Relaxed crystal structures

Ba4HgSn11O16 (Pm), relaxed in r2SCANh:
{"group": "Pm", "cell": {"a": 7.524, "b": 12.138, "c": 7.772, "beta": 116.91}, "sites": [["Ba", "1a", 0, 0, 0], ["Ba", "1b", 0.0143, 0.5, 0.9931], ["Ba", "2c", 0.697, 0.24, 0.3487], ["Hg", "1a", 0.1712, 0, 0.4728], ["Sn", "1a", 0.5176, 0, 0.0473], ["Sn", "1a", 0.5531, 0, 0.5507], ["Sn", "1b", 0.5295, 0.5, 0.0344], ["Sn", "1b", 0.5337, 0.5, 0.5165], ["Sn", "1b", 0.998, 0.5, 0.4775], ["Sn", "2c", 0.1644, 0.2561, 0.3017], ["Sn", "2c", 0.2028, 0.2519, 0.8576], ["Sn", "2c", 0.6966, 0.2573, 0.8402], ["O", "1a", 0.6347, 0, 0.3429], ["O", "1b", 0.6787, 0.5, 0.3395], ["O", "2c", 0.0103, 0.2583, 0.992], ["O", "2c", 0.3319, 0.1238, 0.0461], ["O", "2c", 0.3528, 0.3751, 0.0515], ["O", "2c", 0.7293, 0.3742, 0.6669], ["O", "2c", 0.7323, 0.1251, 0.6872], ["O", "2c", 0.9658, 0.3774, 0.2824], ["O", "2c", 0.9738, 0.1321, 0.2874]]}

Ba4YbSn11O16 (Pm), no spin, relaxed in r2SCANh:
{"group": "Pm", "cell": {"a": 7.576, "b": 12.122, "c": 7.624, "beta": 117.24}, "sites": [["Ba", "1a", 0.0049, 0, 0.0428], ["Ba", "1b", 0, 0.5, 1], ["Ba", "2c", 0.6608, 0.25, 0.3263], ["Yb", "1a", -0.0366, 0, 0.5106], ["Sn", "1a", 0.499, 0, 0.0253], ["Sn", "1a", 0.5271, 0, 0.538], ["Sn", "1b", 0.5043, 0.5, 0.019], ["Sn", "1b", 0.5203, 0.5, 0.5204], ["Sn", "1b", 0.9772, 0.5, 0.484], ["Sn", "2c", 0.1482, 0.2531, 0.3206], ["Sn", "2c", 0.1762, 0.2511, 0.8489], ["Sn", "2c", 0.6913, 0.2467, 0.8304], ["O", "1a", 0.6327, 0, 0.3292], ["O", "1b", 0.6581, 0.5, 0.3328], ["O", "2c", 0.001, 0.2537, 1.0003], ["O", "2c", 0.3168, 0.1219, 0.0348], ["O", "2c", 0.3345, 0.3747, 0.0443], ["O", "2c", 0.7193, 0.3737, 0.666], ["O", "2c", 0.7447, 0.12, 0.6733], ["O", "2c", 0.9495, 0.3772, 0.2869], ["O", "2c", 0.9605, 0.1313, 0.3099]]}

Ba4CdSn11O16 (Pm), relaxed in r2SCANh:
{"group": "Pm", "cell": {"a": 7.62, "b": 12.172, "c": 7.735, "beta": 119.45}, "sites": [["Ba", "1a", 0, 0, 0], ["Ba", "1b", 0.0041, 0.5, 0.9782], ["Ba", "2c", 0.6731, 0.2488, 0.3168], ["Cd", "1a", 0.9817, 0, 0.4451], ["Sn", "1a", 0.5008, 0, 0.0115], ["Sn", "1a", 0.5247, 0, 0.5058], ["Sn", "1b", 0.5057, 0.5, 0.9971], ["Sn", "1b", 0.5225, 0.5, 0.4868], ["Sn", "1b", 0.9904, 0.5, 0.4613], ["Sn", "2c", 0.1548, 0.2551, 0.2971], ["Sn", "2c", 0.1761, 0.2494, 0.8328], ["Sn", "2c", 0.6847, 0.2515, 0.8092], ["O", "1a", 0.6512, 0, 0.3207], ["O", "1b", 0.6684, 0.5, 0.3134], ["O", "2c", 0.0034, 0.2558, 0.9791], ["O", "2c", 0.3257, 0.1233, 0.0273], ["O", "2c", 0.3387, 0.3743, 0.0246], ["O", "2c", 0.7202, 0.3746, 0.6451], ["O", "2c", 0.729, 0.1227, 0.6592], ["O", "2c", 0.9536, 0.1369, 0.266], ["O", "2c", 0.9553, 0.378, 0.2639]]}

Ba3Sn13O16 (P-6), no spin, relaxed in r2SCANh:
{"group": "P-6", "cell": {"a": 7.628, "c": 12.082}, "sites": [["Sn", "1c", "1/3", "2/3", 0], ["Ba", "1d", "1/3", "2/3", 0.5], ["Ba", "2i", "2/3", "1/3", 0.2505], ["Sn", "3j", 0.3436, 0.149, 0], ["Sn", "3k", 0.3446, 0.1651, 0.5], ["Sn", "6l", 0.1673, 0.3484, 0.2493], ["O", "1e", "2/3", "1/3", 0], ["O", "1f", "2/3", "1/3", 0.5], ["O", "2h", "1/3", "2/3", 0.2613], ["O", "6l", 0.3835, -0.017, 0.1224], ["O", "6l", 0.3804, 0.0043, 0.3736]]}

Ba4ZnSn11O16 (Pm), relaxed in r2SCANh:
{"group": "Pm", "cell": {"a": 7.69, "b": 12.144, "c": 7.7, "beta": 119.39}, "sites": [["Ba", "1a", 0, 0, 0], ["Ba", "1b", 0.0011, 0.5, 0.9997], ["Ba", "2c", 0.3385, 0.2486, 0.6691], ["Zn", "1a", 0.5404, 0, 0.9178], ["Sn", "1a", 0.0111, 0, 0.52], ["Sn", "1a", 0.4769, 0, 0.4799], ["Sn", "1b", 0.0198, 0.5, 0.5196], ["Sn", "1b", 0.4832, 0.5, 0.4917], ["Sn", "1b", 0.5043, 0.5, 0.9837], ["Sn", "2c", 0.3192, 0.2534, 0.1636], ["Sn", "2c", 0.8293, 0.2528, 0.1494], ["Sn", "2c", 0.8566, 0.2504, 0.6831], ["O", "1a", 0.3248, 0, 0.6454], ["O", "1b", 0.3376, 0.5, 0.6661], ["O", "2c", 0.0022, 0.2534, 0.0001], ["O", "2c", 0.0534, 0.1236, 0.7215], ["O", "2c", 0.0536, 0.3747, 0.7155], ["O", "2c", 0.2849, 0.1228, 0.3146], ["O", "2c", 0.2874, 0.3746, 0.3332], ["O", "2c", 0.6635, 0.1344, 0.9484], ["O", "2c", 0.6701, 0.3769, 0.952]]}

Ba3PbSn12O16 (P-6), relaxed in r2SCANh:
{"group": "P-6", "cell": {"a": 7.643, "c": 12.084}, "sites": [["Ba", "1a", 0, 0, 0], ["Ba", "2h", "1/3", "2/3", 0.2496], ["Pb", "1b", 0, 0, 0.5], ["Sn", "3j", 0.0117, 0.4972, 0], ["Sn", "3k", 0.0111, 0.4867, 0.5], ["Sn", "6l", 0.3188, 0.1514, 0.2507], ["O", "1c", "1/3", "2/3", 0], ["O", "1d", "1/3", "2/3", 0.5], ["O", "2g", 0, 0, 0.2428], ["O", "6l", 0.0475, 0.3359, 0.126], ["O", "6l", 0.0499, 0.322, 0.3769]]}

Ba4MgSn11O16 (Pm), relaxed in r2SCANh:
{"group": "Pm", "cell": {"a": 7.686, "b": 12.133, "c": 7.696, "beta": 119.48}, "sites": [["Ba", "1a", 0, 0, 0], ["Ba", "1b", 0.0118, 0.5, 0.0014], ["Ba", "2c", 0.6824, 0.2502, 0.3346], ["Mg", "1a", 0.6055, 0, 0.0758], ["Sn", "1a", 0.4961, 0, 0.4782], ["Sn", "1a", 0.9994, 0, 0.5136], ["Sn", "1b", 0.0001, 0.5, 0.5056], ["Sn", "1b", 0.5061, 0.5, 0.482], ["Sn", "1b", 0.5313, 0.5, 0.0185], ["Sn", "2c", 0.1651, 0.2521, 0.8341], ["Sn", "2c", 0.1853, 0.2493, 0.3172], ["Sn", "2c", 0.6919, 0.2518, 0.853], ["O", "1a", 0.6865, 0, 0.3546], ["O", "1b", 0.6818, 0.5, 0.3376], ["O", "2c", 0.0131, 0.253, 0.0015], ["O", "2c", 0.3422, 0.123, 0.2729], ["O", "2c", 0.3481, 0.3746, 0.2845], ["O", "2c", 0.7171, 0.1309, 0.0452], ["O", "2c", 0.7284, 0.3764, 0.051], ["O", "2c", 0.967, 0.3747, 0.6682], ["O", "2c", 0.977, 0.1229, 0.6836]]}

Ba4SrSn11O16 (Pm), relaxed in r2SCANh:
{"group": "Pm", "cell": {"a": 7.554, "b": 12.167, "c": 7.685, "beta": 117.46}, "sites": [["Ba", "1a", 0, 0, 0], ["Ba", "1b", 0.0016, 0.5, 0.0487], ["Ba", "2c", 0.3387, 0.2496, 0.722], ["Sr", "1a", 0.0151, 0, 0.5097], ["Sn", "1a", 0.4728, 0, 0.5071], ["Sn", "1a", 0.5005, 0, 0.0156], ["Sn", "1b", 0.0214, 0.5, 0.5654], ["Sn", "1b", 0.4808, 0.5, 0.5307], ["Sn", "1b", 0.4928, 0.5, 0.0267], ["Sn", "2c", 0.312, 0.2479, 0.2211], ["Sn", "2c", 0.8253, 0.2535, 0.1985], ["Sn", "2c", 0.8541, 0.2542, 0.7321], ["O", "1a", 0.3737, 0, 0.7163], ["O", "1b", 0.3416, 0.5, 0.7151], ["O", "2c", 0.0013, 0.2577, 0.0501], ["O", "2c", 0.0434, 0.1342, 0.7443], ["O", "2c", 0.0516, 0.3782, 0.7624], ["O", "2c", 0.2556, 0.1203, 0.3721], ["O", "2c", 0.2824, 0.3737, 0.3847], ["O", "2c", 0.6636, 0.3749, 0.0031], ["O", "2c", 0.6913, 0.1209, 0.0204]]}

Ba4CaSn11O16 (Pm), relaxed in r2SCANh:
{"group": "Pm", "cell": {"a": 7.56, "b": 12.126, "c": 7.615, "beta": 116.59}, "sites": [["Ba", "1a", 0, 0, 0], ["Ba", "1b", 0.0049, 0.5, 0.0457], ["Ba", "2c", 0.3454, 0.2497, 0.7206], ["Ca", "1a", 0.051, 0, 0.5387], ["Sn", "1a", 0.4759, 0, 0.5025], ["Sn", "1a", 0.5053, 0, 0.0183], ["Sn", "1b", 0.0302, 0.5, 0.562], ["Sn", "1b", 0.4842, 0.5, 0.5218], ["Sn", "1b", 0.4983, 0.5, 0.0245], ["Sn", "2c", 0.3116, 0.2464, 0.2148], ["Sn", "2c", 0.826, 0.252, 0.1964], ["Sn", "2c", 0.8589, 0.2528, 0.7264], ["O", "1a", 0.379, 0, 0.7175], ["O", "1b", 0.3483, 0.5, 0.7125], ["O", "2c", 0.0039, 0.2545, 0.0463], ["O", "2c", 0.0463, 0.1316, 0.736], ["O", "2c", 0.0562, 0.3774, 0.7588], ["O", "2c", 0.2577, 0.1199, 0.3724], ["O", "2c", 0.2855, 0.3736, 0.3799], ["O", "2c", 0.6695, 0.3748, 0.001], ["O", "2c", 0.69, 0.1219, 0.0134]]}
